Relaxed surfaces of CsZr21N14Bi14 (R-3)

Miller indices refer to the conventional cell with roughly a = 8.8 Å, c = 51.6 Å. A slab's termination, or an adsorbate's site, needn't be the most stable one. Unless it was free, the lattice is the bulk crystal's, which may come from another functional.

A (0001) slab (28 Bi, 2 Cs, 28 N and 42 Zr atoms), relaxed in r2SCAN:
100
Lattice="8.7653 0 0 0 15.1819 0 0 0 33.5965" pbc="T T F"
Cs 8.758 15.174 8.5
Bi 4.383 2.547 11.704
Bi 1.255 3.627 11.706
Bi 6.884 4.715 11.704
Bi 3.755 5.792 11.701
Bi 0.627 6.87 11.703
Bi 6.261 7.95 11.702
Bi 3.133 9.034 11.702
Bi 0.004 10.107 11.706
Bi 5.634 11.192 11.706
Bi 2.513 12.281 11.708
Bi 5.018 14.455 11.708
Bi 1.903 0.368 11.755
Bi 7.503 1.47 11.756
Bi 8.137 13.348 11.757
Zr 0.001 0 14.231
Zr 5.631 1.086 14.222
Zr 2.505 2.175 14.221
Zr 8.141 3.26 14.221
Zr 5.006 4.342 14.219
Zr 1.879 5.424 14.216
Zr 7.511 6.508 14.218
Zr 4.381 7.591 14.218
Zr 1.254 8.674 14.218
Zr 6.886 9.755 14.22
Zr 3.756 10.841 14.22
Zr 0.629 11.923 14.223
Zr 6.257 13.011 14.224
Zr 3.134 14.093 14.222
N 3.757 0.723 15.501
N 0.627 1.81 15.502
N 6.261 2.894 15.499
N 3.131 3.978 15.5
N 0.001 5.064 15.499
N 5.636 6.146 15.498
N 2.503 7.229 15.499
N 8.141 8.314 15.498
N 5.009 9.4 15.499
N 1.879 10.483 15.501
N 7.514 11.567 15.5
N 4.383 12.651 15.501
N 1.255 13.736 15.502
N 6.887 14.821 15.502
Zr 1.88 0.362 16.798
Zr 7.513 1.446 16.798
Zr 4.383 2.53 16.798
Zr 1.253 3.615 16.799
Zr 6.885 4.698 16.799
Zr 3.756 5.784 16.796
Zr 0.624 6.869 16.797
Zr 6.259 7.952 16.797
Zr 3.13 9.037 16.797
Zr 0 10.121 16.798
Zr 5.635 11.206 16.8
Zr 2.506 12.29 16.8
Zr 8.141 13.374 16.799
Zr 5.01 14.459 16.801
N 5.635 1.083 18.096
N 2.504 2.167 18.097
N 8.138 3.25 18.095
N 5.008 4.337 18.096
N 1.879 5.421 18.095
N 7.51 6.507 18.094
N 4.382 7.592 18.095
N 1.252 8.676 18.097
N 6.886 9.76 18.096
N 3.756 10.843 18.097
N 0.624 11.928 18.098
N 6.262 13.013 18.097
N 3.13 14.097 18.098
N -0.001 15.179 18.098
Zr 3.759 0.719 19.378
Zr 0.624 1.801 19.376
Zr 6.26 2.886 19.375
Zr 3.134 3.975 19.374
Zr 8.764 5.061 19.366
Zr 5.632 6.149 19.375
Zr 2.508 7.232 19.372
Zr 8.136 8.319 19.374
Zr 5.009 9.402 19.377
Zr 1.879 10.488 19.377
Zr 7.511 11.569 19.378
Zr 4.384 12.651 19.378
Zr 1.254 13.735 19.378
Zr 6.887 14.818 19.38
Bi 1.263 3.591 21.841
Bi 6.862 4.693 21.842
Bi 0.629 6.895 21.839
Bi 1.881 0.346 21.893
Bi 7.511 1.434 21.891
Bi 4.382 2.514 21.893
Bi 3.748 5.788 21.888
Bi 6.253 7.961 21.888
Bi 3.132 9.051 21.891
Bi 8.761 10.135 21.89
Bi 5.633 11.209 21.895
Bi 2.505 12.292 21.894
Bi 8.138 13.372 21.894
Bi 5.01 14.45 21.895
Cs 0.008 5.068 25.096

A (2-1-13) slab (42 Bi, 3 Cs, 42 N and 63 Zr atoms), relaxed in r2SCAN with the first 58 atoms held:
150
Lattice="15.1819 0 0 -2.5303 17.7656 0 0 0 29.6662" pbc="T T F"
Bi 3.984 10.381 12.438
Zr 5.785 12.947 12.437
Zr 12.652 15.603 12.406
N 7.591 14.347 12.726
N -0.723 17.015 12.693
Zr 3.616 0.648 12.982
Bi 5.422 3.24 12.968
Bi 0.715 10.536 13.046
Zr 2.53 13.108 13.041
Zr 9.399 15.758 13.013
N 4.339 14.502 13.333
N 11.206 17.169 13.3
Zr 0.36 0.802 13.59
Bi 2.168 3.365 13.574
Zr 6.144 15.912 13.62
Bi 12.652 10.664 13.664
Zr -0.724 13.257 13.65
N 1.084 14.656 13.941
N 7.953 17.323 13.908
Zr 12.29 0.958 14.198
Bi 14.097 3.549 14.183
Zr 2.892 16.067 14.227
Bi 9.398 10.818 14.27
Zr 11.205 13.411 14.255
Cs 2.53 7.261 14.53
N 13.013 14.81 14.546
N 4.699 17.478 14.513
Zr 9.037 1.111 14.804
Bi 10.845 3.704 14.79
Zr -0.361 16.221 14.833
Bi 6.146 10.973 14.877
Zr 7.952 13.565 14.861
N 1.446 17.631 15.119
N 9.759 14.965 15.152
Zr 5.784 1.265 15.409
Bi 7.591 3.858 15.396
Zr 11.568 16.376 15.44
Bi 2.893 11.157 15.486
Zr 4.7 13.72 15.47
N 0.722 0.021 15.727
N 6.506 15.119 15.76
Zr 2.53 1.414 16.018
Bi 4.346 3.986 16.013
Zr 8.313 16.53 16.046
Bi -0.362 11.282 16.091
Zr 1.444 13.874 16.078
N 12.652 0.175 16.334
N 3.253 15.273 16.367
Zr 14.457 1.575 16.622
Bi 1.077 4.141 16.622
Bi 11.574 11.462 16.685
Zr -1.806 14.029 16.684
Zr 5.061 16.684 16.653
N 9.398 0.33 16.94
N 0 15.428 16.973
Zr 11.207 1.729 17.229
Bi 13.013 4.321 17.216
Zr 1.808 16.839 17.261
Bi 8.324 11.416 6.641
Bi 3.806 12.834 7.259
Bi 11.03 10.017 7.435
Cs 7.777 7.85 8.176
Bi 7.915 17.502 8.281
Zr 13.384 12.201 8.35
Bi 2.096 10.59 8.562
N -0.152 13.478 8.653
Zr 10.087 12.486 8.76
Zr 1.699 14.674 8.946
Zr 6.806 12.728 9.058
N 11.93 13.604 9.061
N 3.457 16.227 9.267
Zr 5.174 17.396 9.398
Bi 6.443 2.264 9.623
Zr -1.475 14.909 9.601
N 8.633 13.751 9.702
N 0.349 16.274 9.718
Bi 11.427 2.249 9.934
Zr 10.5 15.072 10.131
Zr 2.06 17.622 10.078
Bi -1.321 9.957 10.181
Zr 3.712 12.404 10.176
Bi 3.11 2.538 10.268
N 12.268 16.495 10.324
N 5.491 13.814 10.378
Zr 1.423 0.014 10.646
Zr 0.363 12.483 10.611
Bi 10.52 10.124 10.667
Zr 7.301 15.199 10.686
Bi -0.168 2.648 10.895
Bi 7.016 10.477 10.921
N 2.172 13.877 10.899
N 9.114 16.546 11.062
Zr 13.362 0.156 11.192
Zr 3.983 15.253 11.208
Zr 12.271 12.651 11.285
N -1.083 14.032 11.55
N 5.734 16.747 11.46
Zr 10.156 0.255 11.738
Zr 9.026 12.773 11.802
Zr 0.729 15.436 11.87
Bi 8.879 2.964 12.083
N 10.823 14.204 12.139
N 2.508 16.875 12.092
Zr 6.842 0.531 12.398
Zr 10.141 14.161 17.269
N 6.171 0.474 17.526
Bi 8.109 11.711 17.581
N 11.955 15.567 17.572
Zr -1.451 17.011 17.796
Zr 7.969 1.914 17.871
Zr 6.835 14.424 17.932
N 2.893 0.643 18.117
N 8.724 15.698 18.21
Zr 4.719 2.022 18.382
Zr 3.629 14.522 18.474
Zr 10.48 17.187 18.455
N 5.345 15.896 18.605
N 14.817 0.809 18.77
Bi 9.993 4.209 18.793
Bi 1.969 12.029 18.778
Bi 6.503 4.557 19.032
Zr 0.385 14.662 19.02
Zr 7.159 17.24 18.975
Zr 1.444 2.201 19.056
N 11.511 0.861 19.288
N 2.19 15.95 19.342
Bi 3.173 4.728 19.45
Bi -1.306 12.139 19.396
Zr 13.274 2.279 19.485
Zr 3.959 17.371 19.532
Zr 12.4 14.821 19.585
Bi 5.562 12.422 19.727
N -1.069 16.171 19.948
N 8.349 0.918 19.962
Bi 10.534 12.418 20.024
Zr 0.749 17.536 20.067
Zr 9.288 15.058 20.274
N 11.013 16.227 20.406
N 5.057 1.073 20.6
Zr 10.18 1.918 20.612
Zr -2.425 17.76 20.717
Zr 6.9 2.184 20.919
N 1.962 1.209 21.005
Bi -0.244 4.117 21.046
Zr 3.612 2.491 21.303
Bi 6.543 14.935 21.382
Bi 6.025 4.685 22.219
Cs 11.626 5.708 22.305
Bi 13.208 1.882 22.413
Bi 8.672 3.221 23.035

A (2-1-13) slab (70 Bi, 5 Cs, 70 N and 105 Zr atoms), relaxed in r2SCAN with the first 58 atoms held:
250
Lattice="15.1819 0 0 -2.5303 17.7656 0 0 0 38.1606" pbc="T T F"
Bi 11.574 11.462 16.685
Zr -1.806 14.029 16.684
Zr 5.061 16.684 16.653
N 9.398 0.33 16.94
N 0 15.428 16.973
Zr 11.207 1.729 17.229
Bi 13.013 4.321 17.216
Bi 8.306 11.617 17.294
Zr 10.121 14.189 17.289
Zr 1.808 16.839 17.261
N 6.145 0.485 17.547
N 11.93 15.583 17.58
Zr 7.951 1.883 17.837
Bi 9.759 4.447 17.821
Bi 5.061 11.745 17.911
Zr 6.867 14.338 17.898
Zr -1.447 16.993 17.867
N 2.892 0.639 18.155
N 8.675 15.737 18.188
Zr 4.699 2.039 18.446
Bi 6.506 4.63 18.43
Bi 1.807 11.9 18.517
Zr 3.614 14.492 18.503
Zr 10.483 17.148 18.474
N 14.82 0.794 18.76
Cs 10.121 8.342 18.777
N 5.422 15.891 18.794
Bi 3.254 4.785 19.037
Zr 1.446 2.192 19.051
Bi -1.445 12.054 19.124
Zr 0.361 14.646 19.108
Zr 7.229 17.302 19.08
N 11.568 0.947 19.366
N 2.168 16.046 19.399
Bi 0 4.94 19.643
Zr 13.375 2.346 19.657
Bi 10.484 12.238 19.733
Zr 12.291 14.801 19.717
Zr 3.977 17.457 19.687
N 8.313 1.102 19.974
N -1.085 16.2 20.007
Zr 10.121 2.495 20.265
Bi 11.937 5.068 20.26
Bi 7.229 12.363 20.338
Zr 9.035 14.955 20.325
Zr 0.722 17.611 20.293
N 5.061 1.257 20.581
N 10.844 16.354 20.614
Zr 0 0 20.901
Zr 6.866 2.656 20.87
Bi 8.668 5.222 20.869
Bi 3.984 12.543 20.932
Zr 5.785 15.11 20.932
N 1.808 1.411 21.187
N 7.591 16.509 21.22
Zr 11.929 0.154 21.508
Zr 3.616 2.81 21.476
Bi 5.422 5.402 21.463
Bi 8.385 11.861 6.482
Bi 11.069 10.371 7.18
Bi 3.864 13.132 7.229
Cs 7.756 8.246 7.763
Zr -1.766 12.462 8.276
Bi 7.915 17.497 8.31
Bi 2.142 10.851 8.422
N -0.134 13.728 8.625
Zr 10.128 12.72 8.709
Zr 6.844 12.936 9.028
Zr 1.729 14.906 8.988
N 11.963 13.813 9.076
N 3.476 16.406 9.36
Zr 5.198 17.562 9.504
Bi 6.448 2.441 9.621
N 8.674 13.914 9.72
Zr -1.45 15.096 9.677
N 0.364 16.459 9.836
Bi 11.397 2.26 9.874
Bi -1.271 10.122 9.979
Zr 3.75 12.584 10.135
Zr 4.604 0.033 10.202
Bi 3.066 2.679 10.23
Zr 10.53 15.229 10.226
N 5.527 13.966 10.406
Bi 10.57 10.268 10.464
Zr 0.396 12.661 10.544
N 12.279 16.633 10.475
Bi -0.193 2.755 10.726
Zr 1.422 0.146 10.777
Bi 7.066 10.599 10.755
Zr 7.341 15.319 10.757
N 2.203 14.031 10.903
N 9.155 16.638 11.194
Zr 13.37 0.28 11.344
Zr 12.311 12.774 11.251
Zr 4.026 15.372 11.27
N 5.772 16.854 11.535
N -1.062 14.162 11.577
Zr 10.197 0.326 11.843
Zr 9.07 12.866 11.772
Bi 8.857 3.025 11.894
Zr 0.757 15.537 11.942
Bi 4.11 10.419 12.169
N 10.86 14.289 12.183
N 2.511 17.008 12.179
Zr 6.876 0.642 12.474
Zr 5.87 13.031 12.471
Zr 12.661 15.683 12.586
Bi 5.441 3.299 12.728
Bi 0.757 10.573 12.68
N 7.622 14.401 12.769
N -0.727 17.129 12.785
Zr 2.567 13.179 13.002
Zr 3.588 0.84 13.125
Zr 9.417 15.758 13.174
Bi 2.091 3.464 13.433
N 4.375 14.55 13.401
N 11.22 17.252 13.394
Bi 12.692 10.687 13.46
Zr -0.701 13.291 13.638
Zr 0.354 0.953 13.708
Bi 13.934 3.519 13.7
Zr 6.138 16 13.678
Bi 9.427 10.818 13.98
N 1.103 14.691 14.027
N 7.97 17.361 13.969
Zr 11.225 13.412 14.237
Zr 12.286 1.015 14.317
Zr 2.903 16.154 14.268
Cs 2.535 7.311 14.366
Bi 10.825 3.676 14.55
N 13.039 14.826 14.642
N 4.709 17.519 14.57
Bi 6.197 10.954 14.735
Zr 9.046 1.171 14.835
Zr 7.973 13.547 14.858
Zr -0.34 16.31 14.872
N 9.798 14.96 15.243
N 1.459 17.676 15.187
Bi 7.618 3.854 15.253
Bi 2.886 11.152 15.289
Zr 5.796 1.319 15.437
Zr 4.722 13.72 15.489
Zr 11.579 16.435 15.496
N 0.728 0.053 15.787
N 6.522 15.114 15.777
Bi 4.349 3.997 15.896
Bi -0.32 11.266 15.977
Zr 2.525 1.478 16.057
Zr 1.46 13.88 16.091
Zr 8.303 16.544 16.086
N 12.652 0.187 16.372
N 3.254 15.281 16.362
Bi 1.019 4.164 16.51
Zr 14.469 1.635 16.657
Zr 2.521 15.212 21.501
Bi 0.779 12.682 21.645
N 13.735 1.558 21.798
N 4.339 16.653 21.788
Zr 8.686 0.294 22.074
Zr 0.345 2.961 22.072
Zr -0.72 15.358 22.106
Bi 2.123 5.551 22.17
Bi 12.652 12.819 22.279
N 10.469 1.725 22.385
N 1.079 16.786 22.375
Zr 5.412 0.406 22.664
Zr 12.27 3.121 22.673
Zr 11.196 15.52 22.722
N 7.193 1.881 22.918
Bi 14.108 5.727 22.892
Bi 9.38 12.982 22.908
N -2.181 16.928 22.974
Zr 2.149 0.528 23.287
Zr 9.019 3.288 23.304
Zr 7.946 15.665 23.326
Bi 10.797 5.888 23.44
N 3.95 2.012 23.519
Cs 2.46 9.504 23.489
Bi 6.17 13.16 23.592
N 9.752 17.083 23.588
Zr 4.708 15.825 23.842
Zr 14.088 0.684 23.892
Zr 5.764 3.427 23.922
N 0.703 2.148 24.133
Bi 7.573 6.015 24.18
N 6.49 17.244 24.191
Zr 10.854 0.835 24.481
Zr 2.508 3.546 24.522
Bi 3.072 13.359 24.519
Zr 1.445 15.882 24.453
Bi 4.304 6.129 24.714
Bi -0.287 13.339 24.712
N 12.613 2.291 24.76
N 3.238 17.349 24.765
Zr 7.572 1.08 24.988
Zr -1.777 15.994 25.033
Zr 14.421 3.665 25.159
N 9.366 2.435 25.389
Bi 11.557 13.535 25.43
N 0.004 17.475 25.374
Bi 1.025 6.267 25.484
Zr 4.329 1.153 25.572
Zr 11.117 3.802 25.7
Zr 10.114 16.2 25.685
N 6.135 2.549 25.978
Bi 12.839 6.436 25.97
N 11.952 17.594 25.976
Zr 1.051 1.304 26.216
Bi 8.132 13.81 26.257
Zr 6.794 16.51 26.316
Zr 7.928 3.977 26.406
N 2.874 2.673 26.582
N 8.69 17.747 26.626
Zr 3.619 16.548 26.812
Zr 12.969 1.462 26.887
Zr 4.68 4.06 26.909
N 7.831 0.194 26.964
N -0.398 2.814 27.262
Zr 9.646 1.51 27.396
Zr 0.384 16.691 27.383
Bi 9.951 6.233 27.495
Bi 1.99 14.084 27.468
Zr 1.41 4.186 27.617
N 4.71 0.204 27.681
Bi 6.46 6.569 27.717
N 11.475 2.861 27.757
Zr 6.458 1.602 27.932
Bi -1.265 14.155 27.923
Zr 13.231 4.26 28.025
Zr 12.386 16.801 27.952
Bi 3.129 6.723 28.143
N 1.448 0.379 28.323
Bi 5.601 14.576 28.29
N 8.307 2.907 28.444
Zr 3.255 1.742 28.482
Bi 10.537 14.393 28.523
Zr 9.267 17.044 28.657
N 13.522 0.437 28.804
N 5.024 3.022 29.081
Zr 0.077 1.921 29.167
Zr 10.144 3.848 29.152
N 1.945 3.118 29.526
Zr 6.86 4.107 29.464
Bi -0.291 6.008 29.691
Zr 3.579 4.388 29.87
Bi 6.551 17.104 29.851
Bi 13.162 3.72 30.94
Bi 5.992 6.501 30.95
Cs 11.585 7.486 31.112
Bi 8.617 4.97 31.673

A (4-1-32) slab (70 Bi, 5 Cs, 70 N and 105 Zr atoms), relaxed in r2SCAN with the first 136 atoms held:
250
Lattice="17.9449 0 0 9.382 30.4215 0 0 0 30.539" pbc="T T F"
Zr 15.325 18.024 12.464
N 10.686 20.145 12.477
Bi 15.471 26.716 12.465
Zr 9.688 28.524 12.572
N 17.251 6.481 12.666
Zr 12.62 8.603 12.681
Bi 21.852 30.325 12.693
Zr 16.241 14.855 12.761
N 11.604 16.977 12.776
Bi 16.413 23.561 12.757
Zr 10.605 25.353 12.872
N 18.169 3.309 12.965
Zr 13.532 5.431 12.983
Bi 22.743 27.146 12.986
Zr 17.16 11.683 13.061
N 12.521 13.807 13.077
Bi 17.33 20.392 13.058
Cs 6.832 6.974 13.171
Zr 11.523 22.185 13.171
N 1.142 0.141 13.265
Zr 14.448 2.265 13.282
Bi 23.66 23.978 13.285
Zr 18.076 8.517 13.36
N 13.439 10.639 13.377
Bi 18.247 17.223 13.356
Zr 12.44 19.016 13.47
Bi 19.138 14.044 13.65
Bi 6.633 20.808 13.585
N 11.441 27.393 13.566
Zr 24.749 29.515 13.581
Zr 18.988 5.345 13.661
N 14.357 7.467 13.676
Zr 13.358 15.846 13.77
Bi 7.575 17.653 13.877
N 12.359 24.224 13.865
Zr 25.666 26.346 13.878
Zr 1.966 2.176 13.96
N 15.274 4.299 13.976
Bi 20.082 10.884 13.955
Zr 14.275 12.677 14.07
Bi 8.497 14.469 14.179
N 13.277 21.055 14.165
Zr 8.639 23.177 14.179
N 16.191 1.13 14.276
Bi 3.026 7.716 14.261
Zr 12.266 29.429 14.261
Zr 15.193 9.508 14.371
Bi 9.385 11.301 14.485
N 14.194 17.886 14.465
Zr 9.556 20.009 14.48
Bi 3.948 4.532 14.564
Zr 13.184 26.261 14.562
N 26.49 28.382 14.575
Zr 16.11 6.339 14.67
Bi 10.33 8.141 14.791
N 15.111 14.717 14.764
Zr 10.48 16.84 14.779
Bi 4.89 1.376 14.855
Zr 14.1 23.092 14.859
N 9.463 25.213 14.874
Zr 17.028 3.169 14.97
Bi 11.22 4.961 15.084
N 16.028 11.546 15.063
Zr 11.391 13.668 15.081
Zr 15.019 19.92 15.159
N 10.38 22.043 15.175
Bi 15.189 28.628 15.156
Zr 0 0 15.269
Cs 4.691 15.211 15.269
Bi 12.138 1.793 15.383
N 16.946 8.378 15.364
Zr 12.308 10.502 15.38
Zr 15.936 16.754 15.458
N 11.298 18.875 15.476
Bi 16.106 25.46 15.455
Zr 10.299 27.253 15.569
N 17.863 5.208 15.665
Zr 13.227 7.33 15.68
Bi 16.997 22.281 15.748
Bi 22.437 29.045 15.684
Zr 16.847 13.581 15.76
N 12.216 15.704 15.775
Zr 11.217 24.082 15.869
N 0.837 2.039 15.964
Zr 14.143 4.161 15.977
Bi 23.379 25.89 15.975
Zr 17.771 10.413 16.059
N 13.133 12.536 16.074
Bi 17.942 19.12 16.054
Zr 12.134 20.913 16.168
Zr 15.061 0.992 16.278
Bi 24.301 22.706 16.278
N 11.136 29.291 16.263
Zr 18.688 7.244 16.36
N 14.05 9.367 16.374
Bi 18.83 15.952 16.36
Zr 13.052 17.745 16.469
Bi 7.245 19.538 16.584
N 12.053 26.122 16.563
Zr 25.36 28.245 16.579
Zr 1.661 4.076 16.66
N 14.968 6.197 16.674
Bi 19.752 12.768 16.662
Zr 13.969 14.576 16.769
Bi 8.189 16.377 16.889
N 12.97 22.954 16.863
Zr 8.339 25.077 16.878
Zr 2.578 0.907 16.958
N 15.886 3.029 16.973
Bi 20.694 9.613 16.954
Zr 14.887 11.405 17.069
Bi 9.08 13.198 17.183
N 13.888 19.783 17.162
Zr 9.251 21.904 17.179
Bi 3.667 6.444 17.254
Zr 12.878 28.157 17.257
N 26.185 30.28 17.274
Zr 15.804 8.237 17.368
Cs 20.495 23.447 17.368
Bi 9.997 10.03 17.481
N 14.806 16.615 17.462
Zr 10.167 18.738 17.478
Bi 4.584 3.275 17.553
Zr 13.795 24.991 17.556
N 9.158 27.112 17.574
Zr 16.722 5.068 17.667
Bi 5.474 0.096 17.846
Bi 10.914 6.86 17.782
N 15.723 13.445 17.763
Zr 11.086 15.567 17.778
Zr 14.707 21.818 17.858
N 10.076 23.941 17.873
Zr 17.639 1.898 17.967
Bi 11.856 3.705 18.074
N 16.641 10.276 18.062
Zr 12.002 12.398 18.075
Bi 11.185 11.208 7.131
Bi 8.203 17.426 7.456
Bi 12.972 4.814 7.724
Bi 9.172 13.549 7.752
Bi 10.91 7.499 8.379
Bi 12.54 1.76 8.863
Zr 9.76 19.482 8.864
Bi 24.507 25.556 8.927
Zr 10.317 16.23 9.299
Zr 11.614 13.159 9.391
N 10.367 21.364 9.624
Zr 12.293 9.97 9.74
N 11.168 18.247 9.83
Bi 22.601 28.255 9.761
Zr 13.29 6.812 10.03
N 12.092 15.129 10.095
Bi 7.125 19.122 10.217
Zr 14.3 3.718 10.254
Bi 24.102 22.585 10.294
Zr 11.116 23.318 10.391
N 13.003 11.933 10.474
N 13.904 8.8 10.662
Zr 11.941 20.245 10.725
Zr 14.827 0.458 10.785
Bi 12.085 29.935 10.843
Bi 8.977 12.685 10.865
Zr 12.767 17.115 10.942
Bi 7.873 15.823 11.028
N 11.933 25.313 11.039
Zr 25.23 27.689 10.99
N 14.82 5.646 11.063
N 12.768 22.316 11.236
N 15.714 2.435 11.26
Zr 13.728 13.982 11.281
Zr 8.117 24.581 11.309
Bi 9.825 9.462 11.36
Zr 8.977 21.31 11.365
Cs 6.545 0.089 11.498
N 13.738 19.153 11.512
Bi 10.776 6.229 11.638
Zr 14.606 10.797 11.552
Zr 12.626 27.236 11.631
N 25.917 29.685 11.551
Bi 11.762 2.965 11.723
N 14.607 16.019 11.803
Zr 9.867 18.113 11.85
Zr 15.522 7.642 11.858
N 8.871 26.521 11.928
Zr 13.57 24.26 12.035
N 15.51 12.835 12.108
Zr 10.797 14.946 12.13
N 9.787 23.306 12.134
Zr 16.441 4.454 12.166
Zr 14.428 21.169 12.279
Zr 17.347 1.246 12.378
N 16.436 9.679 12.4
Zr 11.699 11.768 12.381
N 10.891 20.742 18.139
Zr 15.628 18.654 18.158
Zr 9.98 29.176 18.161
Zr 12.899 9.252 18.26
N 17.54 7.115 18.405
Zr 16.53 15.475 18.409
N 11.817 17.586 18.431
Zr 10.886 25.968 18.373
Zr 13.757 6.162 18.504
N 18.456 3.9 18.611
Zr 17.46 12.308 18.689
N 12.719 14.402 18.736
Zr 11.805 22.779 18.681
Bi 15.565 27.457 18.816
Zr 14.701 3.185 18.908
Bi 16.551 24.192 18.901
N 1.41 0.736 18.988
N 13.589 11.269 19.027
Zr 12.721 19.625 18.987
Cs 20.782 30.332 19.041
Zr 19.21 5.841 19.23
Zr 18.35 9.112 19.174
Bi 17.502 20.96 19.179
N 14.558 8.105 19.303
Zr 13.599 16.439 19.258
N 11.613 27.986 19.279
Zr 2.097 2.732 19.549
N 15.393 5.109 19.5
Bi 19.454 14.598 19.511
N 12.507 24.776 19.476
Zr 14.56 13.307 19.597
Bi 15.242 0.486 19.696
Bi 18.35 17.736 19.674
Zr 15.386 10.177 19.814
Zr 12.5 29.964 19.754
N 13.422 21.622 19.877
Zr 16.211 7.103 20.148
N 14.324 18.489 20.065
Bi 3.225 7.837 20.245
Bi 20.201 11.299 20.322
Zr 13.027 26.703 20.285
N 15.234 15.292 20.444
Zr 14.037 23.609 20.509
N 16.159 12.175 20.709
Bi 4.726 2.167 20.778
Zr 15.034 20.451 20.799
N 16.96 9.058 20.915
Zr 15.713 17.263 21.148
Zr 17.01 14.192 21.24
Bi 2.82 4.865 21.612
Zr 17.567 10.94 21.675
Bi 14.786 28.661 21.676
Bi 16.417 22.923 22.16
Bi 18.155 16.872 22.787
Bi 14.355 25.607 22.815
Bi 19.124 12.995 23.083
Bi 16.142 19.213 23.408

A (2-1-13) slab (42 Bi, 3 Cs, 42 N and 63 Zr atoms), relaxed in r2SCAN with the first 52 atoms held:
150
Lattice="15.1819 0 0 -2.5303 17.7656 0 0 0 29.1549" pbc="T T F"
N 9.398 0.33 12.437
N 0 15.428 12.471
Zr 11.207 1.729 12.726
Bi 13.013 4.321 12.713
Bi 8.306 11.617 12.791
Zr 10.121 14.189 12.786
Zr 1.808 16.839 12.758
N 6.145 0.485 13.044
N 11.93 15.583 13.077
Zr 7.951 1.883 13.334
Bi 9.759 4.447 13.318
Bi 5.061 11.745 13.408
Zr 6.867 14.338 13.395
Zr -1.447 16.993 13.365
N 2.892 0.639 13.652
N 8.675 15.737 13.685
Zr 4.699 2.039 13.943
Bi 6.506 4.63 13.927
Bi 1.807 11.9 14.014
Zr 3.614 14.492 14
Zr 10.483 17.148 13.972
N 14.82 0.794 14.258
Cs 10.121 8.342 14.274
N 5.422 15.891 14.291
Zr 1.446 2.192 14.549
Bi 3.254 4.785 14.534
Bi -1.445 12.054 14.621
Zr 0.361 14.646 14.606
Zr 7.229 17.302 14.577
N 11.568 0.947 14.864
N 2.168 16.046 14.896
Bi 0 4.94 15.14
Zr 13.375 2.346 15.154
Bi 10.484 12.238 15.23
Zr 12.291 14.801 15.214
Zr 3.977 17.457 15.184
N 8.313 1.102 15.471
N -1.085 16.2 15.504
Zr 10.121 2.495 15.763
Bi 11.937 5.068 15.758
Bi 7.229 12.363 15.836
Zr 9.035 14.955 15.822
Zr 0.722 17.611 15.791
N 5.061 1.257 16.078
N 10.844 16.354 16.111
Zr 0 0 16.398
Zr 6.866 2.656 16.367
Bi 8.668 5.222 16.366
Bi 3.984 12.543 16.43
Zr 5.785 15.11 16.429
N 1.808 1.411 16.684
N 7.591 16.509 16.718
Bi 0.415 12.177 6.711
Bi 8.965 13.297 7.64
Bi 5.784 2.666 8.059
Bi 13.18 11.146 8.35
Zr 2.549 13.568 8.467
N -0.638 17.391 8.516
Bi 1.808 3.306 8.559
Zr 3.468 0.873 8.715
Zr 9.444 15.978 8.772
N 4.273 14.717 8.934
N 11.049 17.308 9.009
Zr 0.235 0.681 9.09
Zr -0.59 13.605 9.147
Zr 6.051 15.905 9.315
Bi 13.94 3.438 9.358
N 7.946 17.329 9.443
N 1.177 14.808 9.486
Cs 0.477 7.557 9.561
Zr 11.317 13.535 9.726
Zr 12.225 1.021 9.867
Zr 2.937 16.123 9.941
Bi 10.702 3.625 10.008
N 13.042 14.824 10.066
N 4.815 17.443 10.109
Bi 2.852 11.261 10.203
Bi 6.202 11.122 10.296
Zr -0.339 16.306 10.346
Zr 9.083 1.056 10.381
Zr 8.005 13.565 10.51
Bi 7.556 3.729 10.576
Bi 4.247 3.825 10.639
N 1.424 17.756 10.641
N 9.807 15.019 10.684
Zr 5.88 1.159 10.906
Zr 4.655 13.705 10.927
Zr 11.613 16.356 10.989
N 0.683 0.096 11.197
Bi -0.4 11.334 11.213
N 6.511 15.066 11.266
Zr 2.461 1.509 11.574
Zr 1.448 13.862 11.612
Zr 8.332 16.533 11.619
Bi 11.497 11.478 11.786
N 12.664 0.197 11.868
N 3.269 15.24 11.907
Bi 1.162 4.19 12.044
Zr 14.46 1.659 12.165
Zr -1.767 14.035 12.222
Zr 5.085 16.636 12.218
Zr 11.91 0.195 16.928
Zr 3.57 2.83 16.951
Zr 2.534 15.201 17.006
Bi 0.617 12.687 17.127
N 13.717 1.585 17.249
N 4.335 16.644 17.279
Zr 8.659 0.309 17.535
Zr 0.347 2.963 17.505
Bi 5.463 5.308 17.529
Zr -0.667 15.352 17.602
N 10.47 1.752 17.87
Bi 2.055 5.527 18.036
N 1.121 16.746 17.97
Zr 5.397 0.476 18.158
Zr 12.294 3.153 18.169
Zr 11.138 15.687 18.254
N 7.203 1.843 18.484
N -2.149 16.873 18.536
Zr 8.996 3.287 18.597
Bi 13.902 5.711 18.647
Bi 9.46 13.124 18.55
Bi 12.767 13.052 18.709
Zr 2.14 0.549 18.809
Zr 7.933 15.815 18.789
N 3.98 2.004 19.019
N 9.669 17.187 19.048
Bi 6.304 13.232 19.132
Zr 14.055 0.737 19.23
Zr 4.76 15.825 19.288
Cs 1.676 9.531 19.437
Zr 5.673 3.217 19.529
N 0.655 2.085 19.711
N 6.508 17.28 19.682
Zr 10.95 0.998 19.848
Bi 3.042 13.437 19.819
Zr 2.489 3.227 20.015
Bi 10.606 5.207 20.042
Zr 1.584 16.2 20.094
N 12.757 2.173 20.176
N 3.423 17.31 20.164
Zr 7.604 0.867 20.388
Zr 14.392 3.457 20.449
Zr -1.65 15.99 20.477
N -0.082 17.256 20.647
Bi 0.023 13.578 20.712
Bi 1.55 5.735 21.231
Bi 11.114 14.339 21.153
Bi 8.917 3.167 21.694
Bi 4.392 4.561 21.896
